Relaxed structures from a DFT study of these cases:
- an In vacancy with added H near the interface of amorphous Al2O3 on amorphous In3GaZn2O8
- an In vacancy near the interface of amorphous Al2O3 on amorphous In3GaZn2O8

They can include metastable forms and reference structures, such as a clean host or a free molecule. Learned potentials proposed many of the starting structures, and made any amorphous part.

A periodic cell (Al52Ga10In29O158Zn20, charge -1), relaxed in r2SCAN:
269
Lattice="11 0 0 0 11 0 0 0 26.1985" pbc="T T T"
O 0.369 10.135 0.207
In 8.306 3.509 0.305
O 7.526 9.45 0.255
In 2.54 3.757 0.626
O 5.582 7.114 0.634
Zn 6.903 0.207 0.85
Zn 3.562 0.391 0.785
O 9.258 5.188 0.999
Ga 5.734 5.223 1.072
In 3.499 7.467 1.11
In 9.401 9.168 1.1
O 5.946 3.174 1.168
O 1.348 7.783 1.182
O 3.853 5.216 1.44
In 0.11 6.074 1.429
Zn 0.04 2.464 1.597
O 9.166 2.277 1.709
O 3.282 9.72 1.746
O 3.283 2.073 1.942
Zn 1.342 9.767 1.964
O 1.036 3.997 2.291
O 9.437 7.521 2.407
O 5.847 0.148 2.474
O 0.86 0.833 2.584
O 8.833 10.584 2.557
Zn 8.462 5.749 2.683
In 5.312 2.156 2.845
O 6.534 5.622 2.786
O 3.944 7.3 3.172
Zn 4.097 5.218 3.439
Ga 10.305 0.138 3.517
Ga 2.325 1.587 3.505
Zn 8.837 2.795 3.51
O 0.576 6.544 3.614
O 0.223 9.481 3.627
In 4.276 9.511 3.586
O 7.147 2.031 3.988
O 9.429 4.554 4.031
Ga 10.197 7.761 4.105
O 6.15 8.971 4.225
In 7.252 10.753 4.17
O 3.593 0.455 4.299
O 4.714 3.579 4.26
In 0.646 4.464 4.333
Zn 2.32 7.16 4.308
O 10.055 1.592 4.578
In 6.402 6.925 4.563
O 2.637 5.318 4.842
O 1.775 2.617 4.934
O 8.534 7.17 4.998
O 2.894 8.799 5.199
Zn 1.131 9.556 5.396
O 8.912 10.231 5.487
In 6.312 2.958 5.685
O 6.842 5.083 5.809
O 10.844 8.126 5.89
O 6.386 0.546 6.036
Zn 4.335 0.553 6.094
In 8.968 5.067 6.068
O 4.987 6.953 6.127
In 3.167 3.947 6.239
O 0.117 4.91 6.324
In 9.195 1.095 6.421
Zn 1.17 1.664 6.585
O 4.536 2.418 6.682
O 8.139 3.011 6.776
In 8.897 8.467 6.792
O 1.127 10.73 6.886
Zn 0.395 6.631 7.111
In 3.846 8.313 7.107
Zn 5.779 5.693 7.347
O 10.568 2.103 7.556
O 4.317 10.314 7.625
O 9.362 6.487 7.66
O 2.147 2.877 7.786
O 7.146 8.764 7.809
O 1.781 7.843 7.897
In 6.444 10.774 8.037
O 4.193 4.777 8.099
O 8.44 0.489 8.339
Ga 0.988 9.558 8.277
In 8.049 2.567 8.844
In 4.064 2.669 8.779
O 10.221 9.235 8.819
O 6.081 1.849 8.979
In 0.437 3.118 9.131
O 6.57 5.876 9.13
Zn 8.611 5.663 9.242
O 4.369 7.945 9.196
O 9.396 3.934 9.685
In 6.574 8.012 9.708
Zn 2.278 7.612 9.911
O 1.892 9.729 9.893
O 3.493 1.076 9.989
In 4.066 10.053 9.978
In 9.42 0.049 10.134
In 4.651 5.56 10.141
O 6.182 10.063 10.122
O 10.974 1.379 10.333
O 1.896 3.86 10.395
O 8.542 7.262 10.403
Ga 10.174 8.112 10.361
O 0.489 6.903 10.536
Zn 1.711 0.626 10.667
O 4.683 3.499 10.732
O 8.058 1.617 10.872
Zn 6.01 1.87 10.97
O 3.121 6.462 11.193
O 9.932 9.582 11.514
O 6.074 6.752 11.628
Ga 3.1 3.046 11.706
In 1.354 5.399 11.844
In 9.287 2.871 11.932
Zn 8.03 6.367 12.102
O 3.837 9.832 12.105
O 2.198 1.55 12.316
O 10.931 3.9 12.431
O 8.068 4.536 12.548
O 5.368 1.564 12.747
O 2.996 4.364 12.941
O 5.539 7.123 12.969
Zn 5.201 10.684 13.041
O 10.085 1.36 13.304
Zn 3.899 5.984 13.318
O 8.5 7.85 13.267
Ga 9.883 9.101 13.316
Ga 0.923 1.472 13.611
O 0.558 8.438 13.643
In 2.494 9.345 13.567
O 0.774 5.722 13.931
Al 0.007 4.21 14.164
O 2.897 7.402 14.167
Ga 5.863 2.413 14.28
Al 7.736 4.322 14.272
O 7.732 2.495 14.399
O 5.842 4.252 14.412
In 6.905 8.158 14.509
O 6.229 10.182 14.549
O 1.433 10.941 14.48
O 0.921 2.866 14.807
Al 0.945 7.151 14.862
O 9.438 10.019 14.851
O 9.481 4.506 15.014
In 9.148 1.121 15.213
O 7.434 5.857 15.285
O 10.242 7.298 15.718
O 3.055 9.33 15.739
O 5.228 1.546 15.832
Al 5.636 5.478 15.844
O 3.892 5.699 15.834
O 5.517 7.473 15.906
Al 9.077 6.005 16
Al 3.522 7.534 15.963
Al 9.724 8.938 16.249
Al 1.783 10.469 16.192
Al 6.1 10.957 16.153
O 1.795 6.814 16.383
O 2.909 3.407 16.483
O 8.03 8.401 16.541
Al 1.213 2.604 16.587
O 7.729 0.424 16.7
O 10.332 2.03 16.739
Al 2.387 5.111 16.681
O 1.968 1.042 16.901
O 0.269 9.678 16.917
Al 4.483 2.809 16.951
O 5.71 4.134 17.128
O 0.561 4.266 17.114
O 5.489 9.757 17.303
Al 6.502 8.091 17.444
Al 9.744 3.559 17.459
O 8.905 5.156 17.534
O 7.981 2.908 17.839
O 3.832 7.72 17.88
Al 7.205 4.55 18.083
O 6.681 6.356 18.053
Al 7.854 1.223 18.289
Al 4.097 9.377 18.319
O 2.586 10.207 18.282
O 4.197 1.915 18.427
O 2.521 5.254 18.466
Al 2.505 1.063 18.707
Al 0.814 9.576 18.653
O 1.386 2.519 18.812
Al 2.662 6.922 18.923
Al 1.071 4.346 19.068
O 6.448 0.565 19.173
O 1.291 7.967 19.194
O 6.8 8.547 19.213
O 9.272 0.852 19.328
O 10.144 3.459 19.258
O 10.122 9.059 19.281
Al 10.84 1.817 19.538
O -0.001 5.715 19.524
O 0.733 0.163 19.57
Al 7.205 6.839 19.712
Al 5.037 1.503 19.949
O 7.485 4.692 19.9
Al 10.639 7.417 19.945
Al 9.386 5.015 20.032
O 8.898 6.799 20.126
O 4.525 9.361 20.138
Al 6.372 9.979 20.266
Al 9.455 10.337 20.253
O 3.314 0.869 20.427
O 3.415 6.777 20.526
O 5.855 2.824 20.938
O 1.829 4.28 20.889
O 5.919 6.394 20.887
O 7.952 10.188 21.084
O 0.405 1.881 21.286
Al 6.114 4.639 21.28
Al 4.8 7.762 21.27
Al 0.925 0.169 21.447
O 5.54 0.349 21.41
Al 3.766 10.459 21.493
Al 2.934 5.476 21.602
O 2.051 9.812 21.576
O 9.757 4.65 21.749
O 0.134 7.418 21.661
O 10.38 10.393 21.748
O 6.149 8.754 21.973
Al 1.368 3.07 22.078
O 4.347 4.563 22.196
Al 6.403 1.7 22.256
Al 1.692 8.135 22.4
Al 0.142 5.745 22.561
O 3.622 8.265 22.583
Al 7.553 9.49 22.649
O 8.099 2.135 22.701
O 7.14 4.765 22.822
O 1.923 6.299 22.787
Al 8.698 3.862 22.914
O 2.764 2.377 22.982
O 0.692 4.047 23.322
O 3.944 10.877 23.33
Al 10.457 9.98 23.445
O 0.973 0.407 23.466
Al 4.112 3.395 23.51
O 8.986 8.854 23.482
O 7.016 10.959 23.647
O 5.553 2.356 23.689
Al 2.617 0.852 23.887
O 0.747 8.793 23.884
O 10.141 5.952 24.004
O 5.002 6.389 24.108
Al 8.322 1.194 24.238
Al 6.549 5.702 24.232
Al 4.117 7.847 24.207
Al 5.361 10.728 24.387
Al 9.296 7.37 24.479
O 9.777 0.272 24.583
O 9.278 3.503 24.561
O 7.577 7.051 24.836
O 5.357 9.027 24.835
Al 10.976 4.085 24.912
O 3.989 3.39 25.294
Al 0.471 0.703 25.355
O 2.807 8.033 25.359
O 2.303 0.752 25.578
Al 5.654 2.571 25.61
O 6.571 4.553 25.582
O 7.423 1.744 25.661
Al 1.013 8.446 25.651
O 5.152 0.731 25.844
O 0.346 2.444 25.825
Al 6.547 8.15 25.823
O 10.242 7.85 25.878
O 1.044 5.026 25.993

A periodic cell (Al52Ga10In29O158Zn20, charge -1), relaxed in r2SCAN:
269
Lattice="11 0 0 0 11 0 0 0 26.1985" pbc="T T T"
O 7.52 9.459 0.245
O 0.36 10.125 0.201
In 8.3 3.521 0.308
In 2.534 3.774 0.621
O 5.575 7.116 0.633
Zn 3.563 0.404 0.793
Zn 6.92 0.218 0.872
O 9.236 5.205 1.008
Ga 5.724 5.225 1.079
In 3.494 7.476 1.117
In 9.388 9.162 1.097
O 5.929 3.186 1.167
O 1.339 7.778 1.187
O 3.84 5.233 1.434
In 0.094 6.076 1.436
Zn 0.029 2.507 1.587
O 9.161 2.299 1.72
O 3.265 9.726 1.74
O 3.257 2.1 1.93
Zn 1.328 9.76 1.966
O 1.015 4.039 2.293
O 9.392 7.538 2.42
O 5.818 0.169 2.464
O 0.839 0.859 2.546
O 8.795 10.609 2.521
Zn 8.439 5.76 2.697
In 5.284 2.177 2.848
O 6.512 5.629 2.797
O 3.914 7.315 3.182
Zn 4.064 5.241 3.437
Ga 10.281 0.175 3.451
Ga 2.284 1.622 3.49
Zn 8.813 2.812 3.525
O 0.528 6.575 3.626
O 0.176 9.508 3.61
In 4.248 9.529 3.587
O 7.117 2.06 3.974
O 9.399 4.571 4.048
Ga 10.139 7.783 4.124
O 6.127 8.981 4.194
In 7.224 10.772 4.165
O 3.544 0.477 4.261
O 4.689 3.61 4.253
In 0.611 4.497 4.345
Zn 2.275 7.19 4.305
O 10.028 1.581 4.564
In 6.367 6.936 4.571
O 2.602 5.349 4.832
O 1.734 2.643 4.926
O 8.487 7.18 5.018
O 2.834 8.837 5.19
Zn 1.068 9.585 5.388
O 8.833 10.22 5.513
In 6.294 2.979 5.689
O 6.8 5.112 5.873
O 10.778 8.158 5.907
Zn 4.276 0.588 6.049
O 6.311 0.56 5.978
In 8.931 5.06 6.1
O 4.979 7.019 6.149
In 3.152 3.982 6.224
O 0.076 4.954 6.333
In 9.252 1.067 6.433
Zn 1.149 1.718 6.616
O 4.502 2.437 6.647
O 8.136 2.997 6.73
In 8.817 8.468 6.826
O 0.919 10.777 6.864
Zn 0.332 6.663 7.124
In 3.797 8.365 7.101
Zn 5.785 5.804 7.412
O 10.531 2.214 7.56
O 4.252 10.372 7.571
O 9.269 6.491 7.702
O 2.136 2.928 7.781
O 1.714 7.881 7.888
O 7.101 8.811 7.9
O 4.183 4.807 8.023
In 6.415 10.834 7.965
Ga 0.876 9.579 8.249
O 8.45 0.484 8.321
In 4.088 2.67 8.744
In 8.096 2.573 8.814
O 6.111 1.909 8.891
O 10.136 9.226 8.87
In 0.43 3.19 9.146
O 4.339 8.072 9.177
Zn 8.496 5.715 9.322
O 6.419 6.01 9.291
O 9.343 3.994 9.698
In 6.5 8.158 9.821
O 1.788 9.772 9.842
O 3.398 1.118 9.91
Zn 2.189 7.695 9.914
In 3.962 10.11 9.915
In 9.449 0.058 10.148
In 4.443 5.516 10.051
O 6.075 10.36 10.073
O 10.966 1.427 10.301
O 1.86 3.989 10.382
Ga 10.115 8.118 10.431
O 8.475 7.284 10.502
O 0.456 6.956 10.636
Zn 1.669 0.616 10.682
O 4.611 3.511 10.671
Zn 6.083 1.416 10.82
O 8.12 1.604 10.835
O 3.096 6.561 11.128
Ga 3.047 3.062 11.622
O 9.976 9.597 11.592
In 9.265 2.948 11.907
In 1.415 5.488 11.935
O 6.229 8.483 11.931
O 3.678 9.903 12.014
O 2.153 1.597 12.269
Zn 8.089 6.455 12.253
O 10.893 4.02 12.421
O 5.492 1.25 12.61
O 8.036 4.587 12.559
O 6.252 7.216 12.733
Zn 5.396 10.279 12.784
O 2.962 4.339 12.909
O 10.076 1.415 13.287
Ga 10.047 9.106 13.386
O 8.816 7.729 13.542
Ga 0.928 1.426 13.589
In 2.639 9.129 13.561
Zn 4.154 5.464 13.845
O 0.682 8.327 13.806
Ga 5.824 2.274 14.061
O 5.71 4.125 14.141
O 0.856 5.67 14.082
O 3.55 7.318 14.099
Al 10.988 4.185 14.163
Al 7.574 4.29 14.242
O 7.677 2.482 14.392
O 1.438 10.855 14.373
In 7.031 8.184 14.533
O 6.245 10.124 14.535
O 0.922 2.835 14.78
O 9.528 10.032 14.895
O 9.45 4.482 15.01
Al 0.752 7.066 15.055
In 9.134 1.142 15.179
O 7.339 5.761 15.367
O 5.224 1.535 15.725
O 3.048 9.285 15.711
O 10.204 7.236 15.944
Al 3.645 7.55 15.917
O 4.072 5.69 16.016
Al 9.025 5.913 16.013
O 5.614 7.601 16.013
Al 1.776 10.454 16.081
Al 6.084 10.97 16.081
O 1.925 6.802 16.31
Al 9.743 8.961 16.32
O 2.948 3.408 16.432
Al 5.783 5.77 16.424
Al 1.246 2.583 16.543
O 8.058 8.482 16.602
O 7.718 0.409 16.665
O 10.368 1.997 16.722
Al 2.458 5.101 16.693
O 2.01 1.013 16.834
Al 4.54 2.788 16.863
O 0.32 9.662 16.909
O 0.593 4.247 17.107
O 5.786 4.071 17.184
O 5.49 9.846 17.338
Al 9.796 3.514 17.453
Al 6.538 8.267 17.472
O 8.894 5.087 17.567
O 8.053 2.815 17.868
O 3.872 7.733 17.898
O 6.635 6.329 17.989
Al 7.271 4.38 18.138
Al 7.884 1.135 18.276
Al 4.111 9.391 18.342
O 2.613 10.217 18.306
O 4.254 1.895 18.359
O 2.543 5.253 18.467
Al 2.569 1.061 18.648
Al 0.859 9.577 18.64
O 1.423 2.485 18.779
Al 2.696 6.924 18.923
Al 1.096 4.321 19.057
O 6.487 0.536 19.198
O 1.312 7.954 19.164
O 6.811 8.523 19.232
O 10.139 9.041 19.244
O 9.302 0.807 19.316
O 10.192 3.435 19.256
Al 10.874 1.779 19.52
O 0.027 5.699 19.507
O 0.734 0.132 19.582
Al 7.203 6.791 19.678
Al 5.072 1.499 19.913
O 7.493 4.687 19.901
Al 10.659 7.404 19.909
Al 9.42 5.002 20.009
O 8.907 6.778 20.054
O 4.547 9.357 20.157
Al 6.387 9.967 20.302
Al 9.485 10.303 20.25
O 3.361 0.881 20.384
O 3.424 6.771 20.532
O 5.865 2.825 20.921
O 1.845 4.258 20.874
O 5.92 6.382 20.862
O 7.98 10.158 21.091
O 0.422 1.865 21.275
Al 6.1 4.634 21.294
Al 4.806 7.758 21.284
Al 0.929 0.152 21.448
O 5.559 0.349 21.416
Al 3.785 10.487 21.481
Al 2.931 5.467 21.597
O 0.141 7.417 21.632
O 2.08 9.819 21.575
O 9.756 4.651 21.731
O 10.397 10.361 21.751
O 6.164 8.744 21.983
Al 1.371 3.059 22.072
O 4.348 4.557 22.192
Al 6.408 1.707 22.253
Al 1.698 8.131 22.395
Al 0.135 5.748 22.548
O 3.62 8.244 22.591
O 8.102 2.141 22.701
Al 7.565 9.487 22.665
O 7.14 4.771 22.819
O 1.913 6.287 22.776
Al 8.702 3.871 22.912
O 2.763 2.367 22.98
O 0.682 4.04 23.307
O 3.952 10.88 23.324
O 0.973 0.394 23.467
Al 4.109 3.389 23.51
O 8.994 8.853 23.497
Al 10.466 9.977 23.454
O 5.556 2.364 23.682
O 7.022 10.957 23.653
Al 2.617 0.84 23.889
O 0.75 8.779 23.881
O 10.121 5.954 23.979
O 5.003 6.383 24.098
Al 8.323 1.2 24.242
Al 6.549 5.703 24.236
Al 4.116 7.839 24.215
Al 5.365 10.729 24.391
Al 9.292 7.366 24.484
O 9.778 0.277 24.581
O 9.277 3.506 24.561
O 7.571 7.054 24.839
O 5.35 9.027 24.836
Al 10.98 4.067 24.904
O 3.984 3.394 25.29
Al 0.472 0.697 25.361
O 2.802 8.022 25.363
O 2.301 0.741 25.578
Al 5.65 2.575 25.612
O 6.569 4.555 25.582
O 7.422 1.752 25.666
Al 1.01 8.435 25.653
O 5.147 0.74 25.839
O 0.347 2.442 25.819
Al 6.542 8.154 25.826
O 10.241 7.835 25.883
O 1.027 5.026 25.983

A periodic cell (Al52Ga10In29O158Zn20, charge +3), relaxed in r2SCAN:
269
Lattice="11 0 0 0 11 0 0 0 26.1985" pbc="T T T"
O 0.358 10.126 0.201
In 8.302 3.501 0.298
O 7.525 9.452 0.254
In 2.551 3.774 0.612
O 5.591 7.103 0.638
Zn 3.55 0.408 0.777
Zn 6.882 0.189 0.867
O 9.26 5.166 1.021
Ga 5.73 5.213 1.065
In 3.513 7.472 1.107
In 9.397 9.18 1.088
O 5.951 3.171 1.178
O 1.363 7.782 1.198
O 3.852 5.226 1.44
In 0.101 6.096 1.409
Zn 0.057 2.516 1.569
O 9.188 2.306 1.743
O 3.269 9.732 1.728
O 3.278 2.098 1.936
Zn 1.334 9.758 1.948
O 1.033 4.034 2.291
O 9.363 7.542 2.409
O 5.817 0.136 2.502
O 0.85 0.873 2.547
O 8.787 10.626 2.532
Zn 8.437 5.761 2.673
In 5.29 2.166 2.846
O 6.513 5.608 2.797
O 3.959 7.321 3.179
Ga 10.291 0.2 3.421
Zn 4.066 5.226 3.42
Ga 2.304 1.616 3.481
Zn 8.819 2.802 3.537
In 4.269 9.559 3.55
O 0.513 6.58 3.611
O 0.156 9.514 3.575
O 7.127 2.039 3.982
O 9.389 4.562 4.032
Ga 10.121 7.793 4.098
Zn 2.275 7.195 4.222
In 7.227 10.759 4.176
O 3.562 0.486 4.286
O 4.687 3.597 4.282
In 0.608 4.504 4.314
O 6.083 9 4.336
In 6.346 6.933 4.51
O 10.026 1.564 4.591
O 2.596 5.36 4.806
O 1.753 2.647 4.917
O 8.46 7.171 5.012
O 2.827 8.836 5.15
Zn 1.061 9.595 5.322
O 8.799 10.197 5.551
In 6.311 2.945 5.695
O 6.79 5.08 5.849
O 10.768 8.178 5.874
Zn 4.319 0.593 6.053
O 6.356 0.595 6.05
In 3.181 3.964 6.146
In 8.92 5.087 6.056
O 4.93 6.916 6.104
O 0.066 4.924 6.309
In 9.204 1.039 6.434
Zn 1.137 1.734 6.549
O 4.508 2.442 6.689
O 8.167 3 6.755
In 8.787 8.457 6.817
O 0.947 10.798 6.792
Zn 0.34 6.659 7.032
In 3.77 8.33 7
Zn 5.702 5.701 7.34
O 10.557 2.162 7.537
O 9.325 6.511 7.645
O 4.285 10.332 7.575
O 2.1 2.967 7.74
O 1.69 7.886 7.827
O 7.053 8.809 7.927
In 6.409 10.832 8.05
O 4.148 4.828 8.107
Ga 0.836 9.589 8.164
O 8.42 0.51 8.363
In 4.035 2.738 8.749
In 8.036 2.593 8.823
O 10.105 9.249 8.792
O 6.053 1.871 8.957
O 6.567 5.793 9.034
In 0.415 3.163 9.146
O 4.176 7.985 9.109
Zn 8.589 5.68 9.223
O 9.389 3.952 9.67
Zn 2.291 7.536 9.739
O 1.732 9.822 9.749
In 3.865 10.106 9.746
In 6.504 8.025 9.782
O 3.369 1.17 9.943
In 9.406 0.06 10.165
O 10.942 1.412 10.324
In 4.781 5.554 10.32
Ga 10.166 8.123 10.322
O 5.978 10.098 10.256
O 1.879 3.89 10.388
O 8.55 7.256 10.397
O 0.549 6.966 10.483
Zn 1.639 0.569 10.703
O 4.679 3.489 10.73
O 8.055 1.65 10.862
Zn 6.047 1.97 10.946
O 3.07 6.442 11.066
O 6.014 6.871 11.47
O 9.977 9.565 11.531
Ga 3.053 2.991 11.596
In 9.273 2.94 11.901
In 1.373 5.458 11.854
O 3.538 9.836 11.855
Zn 7.84 6.402 12.059
Zn 5.316 10.515 12.198
O 2.131 1.565 12.281
O 10.893 4.024 12.384
O 7.976 4.553 12.509
O 5.385 1.39 12.627
O 3.003 4.356 12.852
O 10.068 1.419 13.304
O 8.563 7.778 13.309
Ga 9.981 9.046 13.318
In 2.663 9.16 13.546
Ga 0.912 1.39 13.623
O 0.658 8.308 13.696
O 5.676 9.582 13.848
Zn 4.118 5.358 13.983
O 0.9 5.655 14.014
Al 10.996 4.184 14.132
O 3.608 7.274 14.071
Ga 5.82 2.254 14.161
O 5.695 4.118 14.168
Al 7.576 4.295 14.216
O 7.664 2.488 14.416
O 1.46 10.834 14.391
In 7.116 8.204 14.661
O 6.596 10.408 14.697
O 0.956 2.85 14.75
O 9.504 9.971 14.843
O 9.437 4.507 14.916
Al 0.741 7.069 14.964
In 9.11 1.116 15.185
O 7.336 5.802 15.325
O 3.063 9.268 15.657
O 5.21 1.578 15.821
O 10.166 7.245 15.807
Al 3.655 7.569 15.931
O 4.078 5.705 15.988
Al 9.035 5.888 15.973
O 5.629 7.629 16.021
Al 1.815 10.452 16.119
O 1.917 6.817 16.223
Al 6.087 0.089 16.301
Al 9.768 8.965 16.306
O 2.94 3.453 16.409
Al 5.804 5.795 16.443
Al 1.243 2.598 16.54
O 8.078 8.5 16.632
O 7.767 0.431 16.743
O 10.367 2.03 16.679
Al 2.38 5.119 16.689
O 2.018 1.037 16.821
Al 4.511 2.85 16.924
O 0.327 9.655 16.893
O 0.586 4.281 17.07
O 5.787 4.113 17.203
O 5.479 9.833 17.369
Al 9.797 3.515 17.474
O 8.893 5.085 17.519
Al 6.558 8.272 17.522
O 8.062 2.831 17.904
O 3.857 7.729 17.876
O 6.654 6.363 17.992
Al 7.283 4.395 18.156
O 2.613 10.205 18.219
Al 7.915 1.165 18.355
O 4.233 1.928 18.389
O 2.526 5.277 18.449
Al 4.105 9.378 18.383
Al 0.856 9.588 18.636
Al 2.544 1.057 18.663
O 1.418 2.51 18.75
Al 2.704 6.931 18.945
Al 1.107 4.324 19.083
O 6.478 0.544 19.192
O 1.316 7.962 19.156
O 10.149 9.062 19.244
O 10.208 3.455 19.262
O 6.826 8.531 19.264
O 9.335 0.822 19.358
Al 10.896 1.793 19.544
O 0.038 5.708 19.53
O 0.799 0.159 19.555
Al 7.215 6.794 19.71
Al 5.061 1.509 19.932
O 7.515 4.716 19.906
Al 10.664 7.423 19.901
Al 9.426 5.007 20.051
O 8.929 6.791 20.063
O 4.54 9.347 20.166
Al 6.385 9.969 20.338
Al 9.477 10.3 20.273
O 3.357 0.86 20.379
O 3.441 6.764 20.531
O 5.879 2.829 20.925
O 1.854 4.251 20.867
O 5.928 6.38 20.877
O 7.98 10.175 21.115
O 0.443 1.865 21.277
Al 6.098 4.632 21.317
Al 4.816 7.75 21.307
O 5.555 0.353 21.418
Al 0.954 0.152 21.452
Al 3.793 10.486 21.498
Al 2.948 5.456 21.588
O 0.155 7.409 21.633
O 2.093 9.807 21.569
O 10.429 10.341 21.738
O 9.761 4.65 21.758
O 6.166 8.753 21.983
Al 1.391 3.054 22.084
O 4.351 4.553 22.2
Al 6.413 1.704 22.262
Al 1.723 8.155 22.416
Al 0.134 5.721 22.571
O 3.626 8.228 22.605
O 8.109 2.123 22.71
O 1.901 6.293 22.737
Al 7.571 9.477 22.685
O 7.146 4.761 22.825
Al 8.695 3.846 22.922
O 2.781 2.362 22.979
O 0.707 4.044 23.314
O 3.954 10.869 23.335
O 0.983 0.39 23.457
Al 4.121 3.384 23.522
O 9.013 8.84 23.495
Al 10.477 9.977 23.45
O 5.565 2.355 23.693
O 7.021 10.942 23.665
Al 2.624 0.841 23.893
O 0.756 8.774 23.882
O 10.16 5.953 24.013
O 5.014 6.371 24.1
Al 8.318 1.172 24.248
Al 6.564 5.695 24.244
Al 4.134 7.83 24.228
Al 5.367 10.716 24.401
Al 9.308 7.361 24.498
O 9.786 0.268 24.576
O 9.28 3.521 24.567
O 7.589 7.043 24.846
O 5.361 9.015 24.847
Al 10.977 4.087 24.904
O 3.998 3.386 25.301
Al 0.465 0.701 25.355
O 2.807 8.007 25.36
O 2.291 0.761 25.58
Al 5.66 2.563 25.617
O 6.577 4.543 25.589
O 7.433 1.735 25.678
Al 1.022 8.432 25.655
O 0.33 2.446 25.818
Al 6.557 8.142 25.831
O 5.156 0.727 25.855
O 10.259 7.819 25.905
O 1.042 5.025 25.988
